Relaxed structures: In0.25Al0.4375Ga0.3125N/In0.1875Ga0.8125N on ZnO(0001)

Each layer is strained to the substrate's lattice, and an alloy is one quasirandom cell.

A superlattice of the two layers (Al12Ga25In11N48), relaxed in r2SCAN:
96
Lattice="6.456 0 0 -3.228 5.5911 0 0 0 31.6887" pbc="T T T"
N 0.047 3.874 0.64
N 4.713 0.831 0.686
N 1.755 0.875 0.669
N 3.189 3.704 0.893
In 0 1.862 1.288
Al 3.238 1.822 1.35
Ga -1.583 4.664 1.377
Al 1.593 4.67 1.388
N 3.27 1.848 3.251
N -1.597 4.619 3.331
N 1.6 4.666 3.308
N -0.035 1.868 3.418
Al 3.229 3.696 3.829
Ga 1.628 0.936 3.929
Al 4.834 0.94 3.935
Al 0.003 3.71 3.914
N 3.241 3.608 5.696
N 4.843 1.039 5.845
N -0.005 3.624 5.765
N 1.618 1.021 5.871
Ga 0.017 1.884 6.531
Ga 3.219 1.886 6.51
In 1.634 4.637 6.536
In -1.626 4.636 6.591
N 3.104 1.918 8.482
N 0.129 1.948 8.551
N 1.595 4.533 8.654
N -1.584 4.676 8.742
Al 1.637 0.959 9.203
In 4.829 0.957 9.237
Al 0.018 3.733 9.247
Ga 3.216 3.705 9.291
N 1.763 0.923 11.109
N 0.049 3.852 11.127
N 3.194 3.699 11.267
N 4.719 0.865 11.367
Ga -1.589 4.672 11.801
In 0.036 1.881 11.878
Al 3.222 1.864 11.887
Al 1.601 4.649 11.865
N 3.242 1.897 13.795
N -1.614 4.619 13.778
N 1.603 4.638 13.776
N -0.038 1.899 13.991
Ga 1.619 0.911 14.423
Al 4.819 0.905 14.381
Al 3.218 3.748 14.392
Al -0.003 3.76 14.435
N 4.823 0.815 16.239
N 1.607 0.824 16.326
N -0.01 3.838 16.319
N 3.222 3.842 16.31
Ga -1.608 4.666 17.029
Ga 1.592 4.675 17.008
In -0.028 1.864 17.072
In 3.233 1.866 17.072
N -1.525 4.713 19.005
N 1.514 4.72 18.992
N 3.226 1.757 19.192
N -0.008 1.859 19.232
Ga -0.003 3.754 19.745
Ga 1.617 0.907 19.795
Ga 4.829 0.907 19.804
In 3.219 3.761 19.784
N 0 3.737 21.726
N 1.614 0.914 21.766
N 4.838 0.914 21.772
N 3.226 3.726 21.905
Ga 3.225 1.845 22.427
Ga -0.001 1.867 22.373
Ga -1.599 4.655 22.427
Ga 1.597 4.654 22.43
N 0 1.875 24.344
N 3.227 1.863 24.389
N -1.603 4.651 24.368
N 1.603 4.651 24.37
Ga 1.604 0.92 24.974
Ga 4.852 0.921 24.971
Ga -0.001 3.732 25.011
Ga 3.228 3.745 24.994
N 1.596 0.831 26.894
N 4.862 0.833 26.889
N 0 3.815 26.963
N 3.23 3.842 26.965
Ga -1.601 4.674 27.628
Ga 1.604 4.676 27.621
In 3.231 1.858 27.661
In 0 1.86 27.753
N -1.527 4.715 29.61
N 1.53 4.718 29.597
N 3.232 1.775 29.783
N -0.002 1.86 29.915
Ga 1.652 0.898 30.409
Ga 4.807 0.892 30.419
Ga 0.007 3.787 30.363
In 3.224 3.765 30.429

A superlattice of the two layers (Al10Ga28In10N48), relaxed in r2SCAN:
96
Lattice="6.456 0 0 -3.228 5.5911 0 0 0 31.6887" pbc="T T T"
N -0.036 1.872 0.636
N 3.268 1.855 0.667
N -1.599 4.622 0.696
N 1.606 4.666 0.73
Al -0.001 3.698 1.243
Al 3.237 3.701 1.215
Ga 1.611 0.942 1.265
Al 4.849 0.949 1.277
N -0.007 3.599 3.096
N 3.245 3.607 3.071
N 1.61 1.019 3.212
N 4.855 1.039 3.19
Ga 0.019 1.876 3.896
Ga 3.219 1.878 3.853
In -1.614 4.631 3.937
In 1.624 4.63 3.873
N 3.101 1.906 5.826
N 0.128 1.938 5.909
N 1.59 4.517 5.995
N -1.583 4.662 6.089
Al 1.638 0.943 6.547
In 4.823 0.94 6.576
Al 0.017 3.724 6.603
Ga 3.214 3.696 6.637
N 1.766 0.904 8.446
N 0.049 3.843 8.489
N 3.193 3.69 8.624
N 4.715 0.847 8.699
Al 3.222 1.842 9.22
In 0.035 1.855 9.199
Al 1.6 4.644 9.231
Ga -1.589 4.666 9.168
N 3.241 1.867 11.117
N -1.614 4.621 11.16
N 1.602 4.643 11.157
N -0.039 1.868 11.299
Al 3.217 3.698 11.722
Ga 1.617 0.938 11.8
Al 4.819 0.932 11.759
Al -0.004 3.711 11.768
N -0.008 3.621 13.621
N 3.22 3.607 13.599
N 1.603 1.036 13.739
N 4.829 1.032 13.657
Ga -0.022 1.875 14.382
Ga 3.229 1.855 14.375
In -1.621 4.649 14.43
In 1.604 4.662 14.416
N 3.228 1.759 16.351
N -0.01 1.875 16.419
N -1.528 4.715 16.546
N 1.516 4.718 16.536
Ga 1.616 0.957 17.108
Ga 4.83 0.954 17.116
Ga -0.005 3.723 17.159
In 3.22 3.695 17.187
N 1.616 0.958 19.1
N 4.833 0.956 19.105
N -0.002 3.73 19.122
N 3.225 3.734 19.294
Ga -0.003 1.876 19.76
Ga 3.224 1.863 19.813
Ga -1.6 4.682 19.772
Ga 1.594 4.681 19.776
N -0.002 1.881 21.725
N -1.607 4.67 21.722
N 1.603 4.669 21.724
N 3.226 1.874 21.768
Ga 1.604 0.928 22.349
Ga 4.848 0.928 22.349
Ga -0.002 3.751 22.368
Ga 3.227 3.761 22.363
N 1.599 0.834 24.265
N 4.854 0.835 24.265
N -0.002 3.83 24.322
N 3.227 3.847 24.344
In 3.227 1.86 25.05
Ga -1.6 4.681 25.007
Ga 1.598 4.681 25.003
In -0.001 1.871 25.099
N -1.518 4.723 26.992
N 1.517 4.723 26.986
N 3.228 1.764 27.179
N 0 1.866 27.246
Ga 0.001 3.765 27.747
Ga 1.626 0.91 27.795
Ga 4.83 0.908 27.79
In 3.225 3.769 27.778
N 0.004 3.741 29.733
N 1.617 0.912 29.76
N 4.841 0.908 29.751
N 3.225 3.73 29.911
Ga 3.233 1.835 30.407
Ga -0.003 1.859 30.359
Ga -1.596 4.661 30.435
Ga 1.598 4.667 30.451
